Relaxed surfaces of LaPdBi2 (P4/nmm)

Miller indices refer to the conventional cell with roughly a = 4.7 Å, c = 9.9 Å. A slab's termination, or an adsorbate's site, needn't be the most stable one. Unless it was free, the lattice is the bulk crystal's, which may come from another functional.

A (001) slab (8 Bi, 4 La and 4 Pd atoms), relaxed in r2SCAN+rVV10 with the first 7 atoms held:
16
Lattice="4.6673 0 0 0 4.6673 0 0 0 32.9012" pbc="T T F"
La 3.501 3.501 12.507
Bi 3.501 1.167 15.136
Bi 1.167 3.501 15.136
La 1.167 1.167 17.765
Bi 3.501 3.501 18.578
Pd 3.501 1.167 20.109
Pd 1.167 3.501 20.109
La 1.167 1.167 8.21
Bi 3.501 3.501 8.479
Pd 3.501 1.167 10.186
Pd 1.167 3.501 10.186
Bi 1.167 1.167 11.843
Bi 1.167 1.167 21.69
La 3.501 3.501 22.424
Bi 3.501 1.167 25.058
Bi 1.167 3.501 25.058

A (101) slab (12 Bi, 6 La and 6 Pd atoms), relaxed in r2SCAN+rVV10:
24
Lattice="4.6673 0 0 0 10.9859 0 0 0 27.5034" pbc="T T F"
Bi 1.167 7.608 7.619
Bi 1.167 2.855 8.504
Pd 3.501 8.388 8.769
La 3.501 5.516 9.534
La 1.167 10.565 9.527
Bi 3.501 2.13 10.41
Pd 1.167 7.618 10.444
Bi 3.501 8.939 11.416
Bi 1.167 5.194 11.928
Bi 1.167 0.957 12.754
Pd 3.501 6.48 12.802
La 3.501 3.473 13.703
La 1.167 8.584 13.8
Bi 3.501 0.115 14.75
Pd 1.167 5.577 14.702
Bi 3.501 6.863 15.575
Bi 1.167 3.118 16.088
Pd 3.501 4.439 17.06
Bi 1.167 9.927 17.094
La 3.501 1.492 17.976
La 1.167 6.541 17.969
Pd 1.167 3.669 18.734
Bi 3.501 9.203 19
Bi 3.501 4.449 19.884

A (100) slab (12 Bi, 6 La and 6 Pd atoms), relaxed in r2SCAN+rVV10:
24
Lattice="4.6673 0 0 0 9.9451 0 0 0 27.3084" pbc="T T F"
Bi 1.167 1.284 7.353
Bi 3.501 5.011 7.935
La 1.167 7.768 7.947
Pd 3.501 0.041 8.095
Pd 1.167 0.042 9.888
La 3.501 2.346 9.998
Bi 1.167 5.09 10.013
Bi 3.501 8.402 10.314
Bi 1.167 1.535 12.315
Bi 3.501 4.952 12.575
La 1.167 7.643 12.575
Pd 3.501 0.021 12.689
Pd 1.167 9.924 14.62
La 3.501 2.302 14.733
Bi 1.167 4.993 14.733
Bi 3.501 8.41 14.993
Bi 1.167 1.543 16.994
Bi 3.501 4.855 17.296
La 1.167 7.599 17.31
Pd 3.501 9.903 17.42
Pd 1.167 9.904 19.213
La 3.501 2.178 19.361
Bi 1.167 4.934 19.373
Bi 3.501 8.661 19.955

A (113) slab (40 Bi, 20 La and 20 Pd atoms), relaxed in r2SCAN+rVV10:
80
Lattice="6.6006 0 0 0 28.0666 0 0 0 27.3343" pbc="T T F"
Bi 1.523 1.291 7.97
Bi 5.077 1.291 7.97
La 3.3 4.461 8.599
Bi 0 9.2 8.572
Bi 3.3 23.343 8.611
Bi 0 4.535 8.65
La 0 18.968 8.702
Bi 3.3 18.652 8.765
Pd 1.412 6.902 9.204
Pd 5.188 6.902 9.204
Pd 1.907 21.062 9.343
Pd 4.694 21.062 9.343
La 3.3 9.723 9.476
La 0 23.853 9.577
Bi 1.703 26.966 10.025
Bi 4.898 26.966 10.025
Bi 1.754 12.789 10.11
Bi 4.846 12.789 10.11
La 0 1.823 11.02
La 3.3 15.922 11.004
Pd 1.465 4.711 11.1
Pd 5.136 4.711 11.1
Bi 3.3 6.865 11.234
Bi 0 16.648 11.232
Pd 1.81 18.852 11.167
Pd 4.79 18.852 11.167
Bi 3.3 2.556 11.296
Bi 0 21.053 11.408
La 0 7.586 11.778
La 3.3 21.66 11.935
Bi 1.648 10.63 12.366
Bi 4.953 10.63 12.366
Bi 1.619 24.681 12.496
Bi 4.981 24.681 12.496
La 0 13.666 13.165
La 3.3 27.664 13.187
Bi 0 4.561 13.491
Bi 3.3 18.571 13.557
Pd 1.84 2.391 13.667
Pd 4.761 2.391 13.667
Pd 1.443 16.424 13.667
Pd 5.157 16.424 13.667
Bi 0 0.221 13.844
Bi 3.3 14.277 13.778
La 3.3 5.184 14.147
La 0 19.183 14.169
Bi 1.619 8.167 14.838
Bi 4.981 8.167 14.838
Bi 1.648 22.219 14.968
Bi 4.953 22.219 14.968
La 3.3 11.189 15.4
La 0 25.263 15.557
Bi 0 11.796 15.927
Bi 3.3 2.226 16.039
Bi 0 16.2 16.102
Bi 3.3 25.983 16.1
Pd 1.465 0.071 16.234
Pd 5.136 0.071 16.234
Pd 1.81 13.996 16.167
Pd 4.79 13.996 16.167
La 0 2.959 16.314
La 3.3 16.927 16.33
Bi 1.754 20.06 17.224
Bi 4.846 20.06 17.224
Bi 1.703 5.882 17.31
Bi 4.898 5.882 17.31
La 0 8.995 17.758
La 3.3 23.125 17.859
Pd 1.907 11.786 17.991
Pd 4.694 11.786 17.991
Pd 1.412 25.947 18.13
Pd 5.188 25.947 18.13
La 0 13.88 18.633
Bi 3.3 14.196 18.57
Bi 0 0.247 18.684
La 3.3 0.321 18.736
Bi 3.3 9.505 18.724
Bi 0 23.648 18.763
Bi 1.523 3.491 19.364
Bi 5.077 3.491 19.364
